Relaxed structures: Pm-3m YMg(100) on P4/nmm AgLaOS(001)

9 cells of YMg(100) on 8 of AgLaOS(001), with [001] along [110]; the film is strained by +0.5% and +0.5% in the plane and −0.5% along its normal. The learned potential PET-MAD placed the film on the substrate, for up to three pairs of terminations. DFT then relaxed up to 6 Å on each side of the interface, with the rest of the substrate held and the rest of the film rigid, and the same atoms of each slab alone.

The interface (32 Ag, 32 La, 36 Mg, 32 O, 32 S and 36 Y atoms), relaxed in r2SCAN+rVV10:
200
Lattice="8.1043 8.1043 0 -8.1043 8.1043 0 0 0 46.08" pbc="T T F"
Ag 0.002 4.048 6.952
Ag -4.05 8.1 6.952
Ag 0.002 8.1 6.952
Ag 4.054 8.1 6.952
Ag -4.05 12.152 6.952
Ag 0.002 12.152 6.952
Ag 4.054 12.152 6.952
Ag 0.002 16.204 6.952
S -0.01 2.021 8.155
S -4.062 6.073 8.155
S -0.01 6.073 8.155
S 4.042 6.073 8.155
S -4.062 10.125 8.155
S -0.01 10.125 8.155
S 4.042 10.125 8.155
S -0.01 14.177 8.155
La -2.028 4.052 9.805
La 2.024 4.052 9.805
La -6.08 8.104 9.805
La -2.028 8.104 9.805
La 2.024 8.104 9.805
La 6.076 8.104 9.805
La -2.028 12.156 9.805
La 2.024 12.156 9.805
O -2.027 2.026 11.021
O 2.026 2.026 11.021
O -0.001 4.051 10.995
O 4.051 4.051 10.995
O -6.079 6.078 11.021
O -2.027 6.078 11.021
O 2.026 6.078 11.021
O 6.078 6.078 11.021
O -4.053 8.103 10.995
O -0.001 8.103 10.995
O 4.051 8.103 10.995
O 8.103 8.103 10.995
O -2.027 10.13 11.021
O 2.026 10.13 11.021
O -0.001 12.155 10.995
O 4.051 12.156 10.995
La 0 2.026 12.25
La -4.052 6.078 12.25
La 0 6.078 12.25
La 4.052 6.078 12.25
La -4.052 10.13 12.25
La 0 10.13 12.25
La 4.052 10.13 12.25
La 0 14.182 12.25
S -2.026 4.052 13.786
S 2.026 4.052 13.786
S -6.078 8.104 13.786
S -2.026 8.104 13.786
S 2.026 8.104 13.786
S 6.078 8.104 13.786
S -2.026 12.156 13.786
S 2.026 12.156 13.786
Ag 0 0 15.524
Ag -2.026 2.026 15.524
Ag 2.026 2.026 15.524
Ag -4.052 4.052 15.524
Ag 0 4.052 15.524
Ag 4.052 4.052 15.524
Ag -6.078 6.078 15.524
Ag -2.026 6.078 15.524
Ag 2.026 6.078 15.524
Ag 6.078 6.078 15.524
Ag -4.052 8.104 15.524
Ag 0 8.104 15.524
Ag 4.052 8.104 15.524
Ag -2.026 10.13 15.524
Ag 2.026 10.13 15.524
Ag 0 12.156 15.524
S 0 2.026 17.262
S -4.052 6.078 17.262
S 0 6.078 17.262
S 4.052 6.078 17.262
S -4.052 10.13 17.262
S 0 10.13 17.262
S 4.052 10.13 17.262
S 0 14.182 17.262
La -2.026 4.052 18.797
La 2.026 4.052 18.797
La -6.078 8.104 18.797
La -2.026 8.104 18.797
La 2.026 8.104 18.797
La 6.078 8.104 18.797
La -2.026 12.156 18.797
La 2.026 12.156 18.797
O -4.026 4.05 20.001
O -0.027 4.054 20.003
O -6.078 6.086 19.991
O 2.026 6.087 19.976
O -4.025 8.105 20.047
O -0.013 8.105 20.046
O 4.065 8.105 20.046
O 8.077 8.105 20.047
O -6.078 10.124 19.994
O 2.026 10.12 19.977
O -4.025 12.158 20.003
O -0.027 12.155 20.001
O -2.018 6.084 20.089
O 6.07 6.084 20.089
O -2.017 10.126 20.091
O 6.069 10.127 20.091
La 0.043 10.144 21.249
La 4.009 10.144 21.25
La 0.013 2.043 21.265
La -4.066 6.059 21.266
La 0.041 6.064 21.251
La 4.011 6.064 21.251
La -4.065 10.147 21.264
La 0.014 14.164 21.266
S 2.026 4.101 22.493
S 2.026 12.117 22.488
S -6.08 8.106 22.686
S 2.026 8.09 22.73
S -2.041 4.092 23.206
S -2.008 12.196 23.206
S -2.049 8.14 23.426
S 6.104 8.141 23.425
Ag 2.029 2.134 24.035
Ag 2.029 14.093 24.045
Ag 2.028 5.195 24.82
Ag 2.028 11.144 24.853
Ag -0.253 3.263 25.043
Ag -3.795 11.368 25.044
Ag -3.776 4.942 25.117
Y -1.112 6.171 25.141
Y 5.169 6.172 25.138
Y -1.131 10.142 25.096
Y 5.187 10.143 25.096
Ag -0.271 13.046 25.117
Y -7.913 8.142 25.265
Y -4.238 8.142 25.268
Y 2.028 8.174 25.287
Y 2.028 2.911 26.753
Y 2.028 13.429 26.799
Mg 2.028 5.909 27.558
Mg 2.027 10.429 27.554
Mg -0.973 2.8 27.708
Mg -0.573 8.185 27.698
Mg 4.628 8.184 27.697
Mg -3.076 10.905 27.709
Mg -3.085 5.539 27.752
Mg -0.964 13.643 27.751
Mg -6.077 8.182 28.102
Y -3.302 8.22 29.6
Y 7.357 8.219 29.6
Y -0.554 5.453 29.73
Y 4.61 5.453 29.731
Y -0.556 10.943 29.721
Y 4.611 10.943 29.721
Y 2.028 2.802 29.938
Y 2.028 8.189 29.867
Y 2.028 13.608 29.96
Mg -0.674 2.8 31.652
Mg -3.375 5.501 31.652
Mg 2.028 5.501 31.652
Mg -6.077 8.202 31.652
Mg -0.674 8.202 31.652
Mg 4.729 8.202 31.652
Mg -3.375 10.904 31.652
Mg 2.028 10.904 31.652
Mg -0.674 13.605 31.652
Y 2.028 2.8 33.545
Y -0.674 5.501 33.545
Y 4.729 5.501 33.545
Y -3.375 8.202 33.545
Y 2.028 8.202 33.545
Y 7.431 8.202 33.545
Y -0.674 10.904 33.545
Y 4.729 10.904 33.545
Y 2.028 13.605 33.545
Mg -0.672 2.8 35.406
Mg -3.373 5.501 35.406
Mg 2.03 5.501 35.406
Mg -6.075 8.202 35.406
Mg -0.672 8.202 35.406
Mg 4.731 8.202 35.406
Mg -3.373 10.904 35.406
Mg 2.03 10.904 35.406
Mg -0.672 13.605 35.406
Y 2.029 2.798 37.307
Y -0.673 5.499 37.307
Y 4.73 5.499 37.307
Y -3.374 8.2 37.307
Y 2.029 8.2 37.307
Y 7.431 8.2 37.307
Y -0.673 10.902 37.307
Y 4.73 10.902 37.307
Y 2.028 13.603 37.307
Mg -0.671 2.797 39.237
Mg -3.372 5.499 39.237
Mg 2.031 5.499 39.237
Mg -6.073 8.2 39.237
Mg -0.671 8.2 39.237
Mg 4.732 8.2 39.237
Mg -3.372 10.902 39.237
Mg 2.031 10.902 39.237
Mg -0.671 13.603 39.237

The strained slab of Pm-3m YMg(100) alone (36 Mg and 36 Y atoms), relaxed in r2SCAN+rVV10:
72
Lattice="8.1043 8.1043 0 -8.1043 8.1043 0 0 0 26.88" pbc="T T F"
Y 2.027 2.775 6.883
Y -0.675 5.476 6.884
Y 4.728 5.475 6.884
Y -3.376 8.177 6.884
Y 2.027 8.176 6.884
Y 7.429 8.177 6.883
Y -0.675 10.879 6.885
Y 4.728 10.879 6.884
Y 2.027 13.579 6.884
Mg -0.674 2.773 8.682
Mg -3.376 5.475 8.681
Mg 2.027 5.474 8.683
Mg -6.078 8.177 8.681
Mg -0.675 8.176 8.683
Mg 4.728 8.177 8.682
Mg -3.377 10.878 8.683
Mg 2.027 10.877 8.682
Mg -0.675 13.58 8.682
Y 2.026 2.773 10.544
Y -0.675 5.475 10.543
Y 4.728 5.475 10.543
Y -3.377 8.176 10.543
Y 2.027 8.176 10.543
Y 7.429 8.177 10.543
Y -0.675 10.879 10.542
Y 4.729 10.878 10.542
Y 2.026 13.58 10.542
Mg -0.676 2.774 12.44
Mg -3.377 5.475 12.44
Mg 2.026 5.475 12.44
Mg -6.079 8.177 12.44
Mg -0.676 8.177 12.44
Mg 4.727 8.177 12.44
Mg -3.377 10.878 12.44
Mg 2.026 10.878 12.44
Mg -0.676 13.579 12.44
Y 2.026 2.774 14.332
Y -0.676 5.475 14.332
Y 4.727 5.475 14.332
Y -3.377 8.177 14.332
Y 2.026 8.177 14.332
Y 7.429 8.177 14.332
Y -0.676 10.878 14.332
Y 4.727 10.878 14.332
Y 2.026 13.579 14.332
Mg -0.674 2.774 16.193
Mg -3.375 5.475 16.193
Mg 2.028 5.475 16.193
Mg -6.077 8.177 16.193
Mg -0.674 8.177 16.193
Mg 4.729 8.177 16.193
Mg -3.375 10.878 16.193
Mg 2.028 10.878 16.193
Mg -0.674 13.579 16.193
Y 2.027 2.772 18.095
Y -0.675 5.473 18.095
Y 4.728 5.473 18.095
Y -3.376 8.175 18.095
Y 2.027 8.175 18.095
Y 7.429 8.175 18.095
Y -0.675 10.876 18.095
Y 4.728 10.876 18.095
Y 2.027 13.578 18.095
Mg -0.673 2.772 20.024
Mg -3.374 5.473 20.024
Mg 2.029 5.473 20.024
Mg -6.075 8.175 20.024
Mg -0.673 8.175 20.024
Mg 4.73 8.175 20.024
Mg -3.374 10.876 20.024
Mg 2.029 10.876 20.024
Mg -0.673 13.577 20.024

The interface (32 Ag, 32 La, 36 Mg, 32 O, 32 S and 36 Y atoms), relaxed in r2SCAN+rVV10:
200
Lattice="8.1043 8.1043 0 -8.1043 8.1043 0 0 0 44.8" pbc="T T F"
Ag 0.002 4.048 6.53
Ag -4.05 8.1 6.53
Ag 0.002 8.1 6.53
Ag 4.054 8.1 6.53
Ag -4.05 12.152 6.53
Ag 0.002 12.152 6.53
Ag 4.054 12.152 6.53
Ag 0.002 16.204 6.53
S -0.01 2.021 7.734
S -4.062 6.073 7.734
S -0.01 6.073 7.734
S 4.042 6.073 7.734
S -4.062 10.125 7.734
S -0.01 10.125 7.734
S 4.042 10.125 7.734
S -0.01 14.177 7.734
La -2.028 4.052 9.383
La 2.024 4.052 9.383
La -6.08 8.104 9.383
La -2.028 8.104 9.383
La 2.024 8.104 9.383
La 6.076 8.104 9.383
La -2.028 12.156 9.383
La 2.024 12.156 9.383
O -2.027 2.026 10.599
O 2.026 2.026 10.599
O -0.001 4.051 10.573
O 4.051 4.051 10.573
O -6.079 6.078 10.599
O -2.027 6.078 10.599
O 2.026 6.078 10.599
O 6.078 6.078 10.599
O -4.053 8.103 10.573
O -0.001 8.103 10.573
O 4.051 8.103 10.573
O 8.103 8.103 10.573
O -2.027 10.13 10.599
O 2.026 10.13 10.599
O -0.001 12.155 10.573
O 4.051 12.156 10.573
La 0 2.026 11.829
La -4.052 6.078 11.829
La 0 6.078 11.829
La 4.052 6.078 11.829
La -4.052 10.13 11.829
La 0 10.13 11.829
La 4.052 10.13 11.829
La 0 14.182 11.829
S -2.026 4.052 13.364
S 2.026 4.052 13.364
S -6.078 8.104 13.364
S -2.026 8.104 13.364
S 2.026 8.104 13.364
S 6.078 8.104 13.364
S -2.026 12.156 13.364
S 2.026 12.156 13.364
Ag 0 0 15.102
Ag -2.026 2.026 15.102
Ag 2.026 2.026 15.102
Ag -4.052 4.052 15.102
Ag 0 4.052 15.102
Ag 4.052 4.052 15.102
Ag -6.078 6.078 15.102
Ag -2.026 6.078 15.102
Ag 2.026 6.078 15.102
Ag 6.078 6.078 15.102
Ag -4.052 8.104 15.102
Ag 0 8.104 15.102
Ag 4.052 8.104 15.102
Ag -2.026 10.13 15.102
Ag 2.026 10.13 15.102
Ag 0 12.156 15.102
S 0 2.026 16.84
S -4.052 6.078 16.84
S 0 6.078 16.84
S 4.052 6.078 16.84
S -4.052 10.13 16.84
S 0 10.13 16.84
S 4.052 10.13 16.84
S 0 14.182 16.84
La -2.026 4.052 18.375
La 2.026 4.052 18.375
La -6.078 8.104 18.375
La -2.026 8.104 18.375
La 2.026 8.104 18.375
La 6.078 8.104 18.375
La -2.026 12.156 18.375
La 2.026 12.156 18.375
O -2.009 2.02 19.567
O -4.049 4.079 19.588
O 0.002 4.052 19.584
O -6.066 6.072 19.623
O -2.041 6.085 19.615
O 2.018 6.105 19.642
O 6.088 6.087 19.591
O -4.05 8.102 19.628
O 0.01 8.098 19.63
O 4.035 8.101 19.619
O 8.095 8.103 19.617
O -6.068 10.133 19.62
O -2.047 10.13 19.589
O 2.018 10.105 19.609
O -4.049 12.144 19.603
O 0.001 12.164 19.573
La 0.01 2.025 20.843
La 4.09 6.049 20.824
La -0.046 6.058 20.842
La -0.049 10.149 20.819
La 4.088 10.171 20.78
La 0.012 14.177 20.843
La -4.05 6.095 20.882
La -4.043 10.118 20.88
S -1.993 3.888 22.301
S -1.939 12.277 22.334
S 2.014 4.294 22.369
S -6.138 8.057 22.418
S 1.995 11.832 22.363
S -1.892 8.203 22.453
S 5.671 8.162 22.504
Ag 1.702 2.378 24.087
Ag 4.151 4.426 24.087
Ag 7.855 8.004 24.083
S 1.668 8.057 24.086
Ag -1.49 10.416 24.058
Ag 4.129 11.583 24.122
Ag 1.839 13.687 24.1
Ag -1.306 5.263 24.266
Mg 4.04 8.884 24.311
Mg 1.539 5.336 24.641
Mg -1.243 2.552 24.663
Mg 1.449 10.75 24.655
Mg -0.89 12.996 24.675
Ag 5.37 6.776 24.879
Mg -1.175 7.901 24.856
Mg -5.874 8.034 25.097
Mg -3.725 5.839 25.377
Mg -3.817 10.252 25.433
Y 1.788 7.991 26.83
Y 1.537 2.608 27.048
Y 7.069 7.96 27.016
Y 4.397 5.194 27.112
Y -0.979 10.638 27.146
Y 4.402 10.783 27.081
Y 1.643 13.39 27.07
Y -0.98 5.337 27.191
Y -3.593 8.007 27.504
Mg -1.041 2.558 28.995
Mg -3.73 5.246 29.013
Mg 1.724 5.344 28.979
Mg -6.458 8 28.951
Mg -0.815 7.995 29.013
Mg 4.376 8.003 28.97
Mg 1.723 10.638 28.964
Mg -3.747 10.736 29.002
Mg -1.003 13.389 28.982
Y 1.707 2.587 30.858
Y -0.994 5.288 30.858
Y 4.409 5.288 30.858
Y -3.695 7.99 30.858
Y 1.707 7.99 30.858
Y 7.11 7.99 30.858
Y -0.994 10.691 30.858
Y 4.409 10.691 30.858
Y 1.707 13.393 30.858
Mg -0.994 2.587 32.75
Mg -3.695 5.288 32.75
Mg 1.707 5.288 32.75
Mg -6.397 7.99 32.75
Mg -0.994 7.99 32.75
Mg 4.409 7.99 32.75
Mg -3.695 10.691 32.75
Mg 1.707 10.691 32.75
Mg -0.994 13.393 32.75
Y 1.706 2.587 34.633
Y -0.995 5.289 34.633
Y 4.408 5.289 34.633
Y -3.697 7.99 34.633
Y 1.706 7.99 34.633
Y 7.109 7.99 34.633
Y -0.995 10.692 34.633
Y 4.408 10.692 34.633
Y 1.706 13.393 34.633
Mg -0.992 2.589 36.518
Mg -3.693 5.29 36.518
Mg 1.71 5.29 36.518
Mg -6.395 7.992 36.518
Mg -0.992 7.992 36.518
Mg 4.411 7.992 36.518
Mg -3.693 10.693 36.518
Mg 1.71 10.693 36.518
Mg -0.992 13.394 36.518
Y 1.709 2.586 38.331
Y -0.992 5.287 38.331
Y 4.411 5.287 38.331
Y -3.694 7.989 38.331
Y 1.709 7.989 38.331
Y 7.112 7.989 38.331
Y -0.992 10.69 38.331
Y 4.411 10.69 38.331
Y 1.709 13.392 38.331

The strained slab of Pm-3m YMg(100) alone (36 Mg and 36 Y atoms), relaxed in r2SCAN+rVV10:
72
Lattice="8.1043 8.1043 0 -8.1043 8.1043 0 0 0 26.88" pbc="T T F"
Mg -0.989 2.602 6.799
Mg -3.704 5.311 6.802
Mg 1.695 5.294 6.8
Mg -6.394 8.001 6.797
Mg -1.005 8.004 6.798
Mg 4.407 7.997 6.795
Mg -3.702 10.688 6.801
Mg 1.692 10.711 6.8
Mg -0.988 13.402 6.799
Y 1.704 2.599 8.802
Y -1.001 5.299 8.799
Y 4.404 5.295 8.794
Y -3.703 8.002 8.806
Y 1.704 8.002 8.791
Y 7.105 8.003 8.794
Y -1.002 10.706 8.799
Y 4.405 10.704 8.791
Y 1.703 13.405 8.801
Mg -1.001 2.598 10.687
Mg -3.701 5.298 10.689
Mg 1.703 5.303 10.686
Mg -6.406 8.002 10.691
Mg -0.997 8.003 10.687
Mg 4.403 8.001 10.684
Mg -3.701 10.705 10.692
Mg 1.703 10.701 10.686
Mg -1.001 13.408 10.688
Y 1.701 2.6 12.553
Y -1.001 5.301 12.553
Y 4.402 5.301 12.553
Y -3.702 8.002 12.553
Y 1.701 8.002 12.553
Y 7.104 8.002 12.553
Y -1.001 10.704 12.553
Y 4.402 10.704 12.553
Y 1.701 13.405 12.553
Mg -1.001 2.6 14.446
Mg -3.702 5.301 14.446
Mg 1.701 5.301 14.446
Mg -6.404 8.002 14.446
Mg -1.001 8.002 14.446
Mg 4.402 8.002 14.446
Mg -3.702 10.704 14.446
Mg 1.701 10.704 14.446
Mg -1.001 13.405 14.446
Y 1.7 2.6 16.328
Y -1.002 5.301 16.328
Y 4.401 5.301 16.328
Y -3.703 8.003 16.328
Y 1.7 8.003 16.328
Y 7.103 8.003 16.328
Y -1.002 10.704 16.328
Y 4.401 10.704 16.328
Y 1.7 13.406 16.328
Mg -0.998 2.601 18.213
Mg -3.7 5.303 18.213
Mg 1.703 5.303 18.213
Mg -6.401 8.004 18.213
Mg -0.998 8.004 18.213
Mg 4.404 8.004 18.213
Mg -3.7 10.706 18.213
Mg 1.703 10.706 18.213
Mg -0.998 13.407 18.213
Y 1.703 2.599 20.026
Y -0.999 5.3 20.026
Y 4.404 5.3 20.026
Y -3.7 8.001 20.026
Y 1.703 8.001 20.026
Y 7.106 8.001 20.026
Y -0.999 10.703 20.026
Y 4.404 10.703 20.026
Y 1.703 13.404 20.026
